Relaxed structures: NaTaO3/Ba0.5Pb0.5Hf0.25Ge0.75O3 on LaGaO3(001)

Each layer is strained to the substrate's lattice, and an alloy is one ordered cell. In a superlattice, the layers' middles were held while the interfaces relaxed.

Bulk Ba0.5Pb0.5Hf0.25Ge0.75O3, strained in its (001) plane, started from a⁻a⁻c⁻ tilts (Ba0.5Pb0.5Hf0.25Ge0.75O3), relaxed in r2SCAN:
{"group": "P2/m", "cell": {"a": 5.509, "b": 5.509, "c": 7.999, "beta": 90.0}, "sites": [["Ba", "2m", 0.5, 0, 0.7435], ["Ge", "1c", 0, 0, 0.5], ["Ge", "1e", 0.5, 0.5, 0], ["Ge", "1h", 0.5, 0.5, 0.5], ["Hf", "1a", 0, 0, 0], ["O", "2m", 0, 0, 0.2634], ["O", "2n", 0.4999, 0.5, 0.2633], ["O", "4o", 0.2438, 0.2537, 0.5], ["O", "4o", 0.2638, 0.262, 0], ["Pb", "2n", 0.0001, 0.5, 0.2674]]}

A superlattice of the two layers (5 Ba, 8 Ge, 3 Hf, 13 Na, 72 O, 6 Pb and 13 Ta atoms), relaxed in r2SCAN:
120
Lattice="5.509 0 0 0 5.509 0 -0.0003 0 47.2422" pbc="T T T"
O 3.849 1.17 0.105
O 4.362 3.866 0.238
O 2.68 2.75 2.137
Ba 2.762 5.497 2.136
O 0.049 0.01 2.166
Pb 0.001 2.75 2.224
Ge 0.008 0 4.029
O 4.163 1.409 4.032
O 4.148 4.109 4.019
O 1.366 1.385 4.079
Ge 2.738 2.749 4.051
O 1.338 4.091 4.073
O 2.788 2.756 5.941
Pb 5.48 2.754 5.906
O 5.493 5.504 5.908
Ba 2.753 5.506 5.976
Hf 0 0 7.999
O 1.453 1.443 7.999
O 4.055 1.443 7.999
Ge 2.754 2.754 7.999
O 1.453 4.066 7.999
O 4.056 4.066 7.999
O 0 0 10.106
Ba 2.754 0 10.051
Pb 0.001 2.755 10.138
O 2.754 2.754 10.105
Ge 0 0 11.999
O 1.343 1.398 11.999
O 4.166 1.398 11.999
Ge 2.754 2.754 11.999
O 1.343 4.111 11.999
O 4.166 4.111 11.999
O 0 0 13.892
Ba 2.754 0 13.946
O 2.755 2.755 13.892
Pb 5.508 2.754 13.859
O 1.447 1.446 16.002
O 4.051 1.443 16.022
Ge 2.751 2.755 16.011
O 1.45 4.067 15.999
O 4.052 4.065 16.018
Hf 5.507 5.508 16.01
Ba 2.753 0 18.094
Pb 0.027 2.749 18.122
O 2.688 2.759 18.112
O 0.023 5.507 18.125
O 4.171 1.417 19.967
Ge 2.771 2.755 20.004
O 4.147 4.118 19.992
Ge 5.499 5.508 20.031
O 1.356 1.388 20.072
O 1.35 4.118 20.081
Pb 0.012 2.747 21.717
Na 2.767 5.506 21.753
O 5.377 0.024 21.907
O 2.835 2.718 21.895
O 1.635 4.393 23.721
O 1.163 1.616 23.838
Ta 2.753 2.743 23.884
Ta 0.03 5.487 23.891
O 3.944 1.197 24.047
O 4.35 3.941 24.067
O 0.281 0.018 25.849
Na 0.016 2.665 25.847
O 2.495 2.846 25.846
Na 2.748 5.424 25.817
O 3.913 1.145 27.562
O 4.372 3.892 27.597
Ta 5.496 0.015 27.807
Ta 2.768 2.777 27.806
O 1.176 1.573 28.017
O 1.593 4.329 28.046
Na 2.734 0.13 29.748
Na 0.021 2.876 29.741
O 3.106 2.674 29.758
O 5.159 5.447 29.757
O 1.184 1.569 31.438
O 1.57 4.323 31.438
Ta 0 0 31.707
Ta 2.754 2.754 31.707
O 3.938 1.186 31.976
O 4.325 3.94 31.976
O 0.374 0.07 33.649
Na 5.489 2.634 33.649
O 2.38 2.825 33.649
Na 2.773 5.389 33.649
O 3.938 1.186 35.322
O 4.325 3.94 35.322
Ta 0 0 35.591
Ta 2.754 2.754 35.591
O 1.184 1.569 35.859
O 1.57 4.323 35.859
Na 2.735 0.12 37.533
O 3.128 2.684 37.533
Na 0.019 2.875 37.533
O 5.135 5.439 37.533
O 1.18 1.574 39.182
O 1.569 4.326 39.195
Ta 2.747 2.739 39.454
Ta -0.001 5.496 39.47
O 3.932 1.189 39.734
O 4.319 3.944 39.743
O 0.38 0.106 41.388
Na 5.474 2.598 41.397
O 2.363 2.823 41.393
Na 2.778 5.367 41.403
O 3.932 1.199 43.091
O 4.335 3.942 43.054
Ta 2.731 2.729 43.303
Ta 0.01 5.474 43.336
O 1.611 4.368 43.55
O 1.166 1.608 43.596
O 5.2 5.421 45.24
Na 2.792 0.068 45.264
O 3.053 2.754 45.282
Na 5.497 2.839 45.297
O 1.688 4.39 47.122
Hf 0.001 0.017 47.227
O 1.159 1.695 47.182
Ta 2.785 2.774 47.185
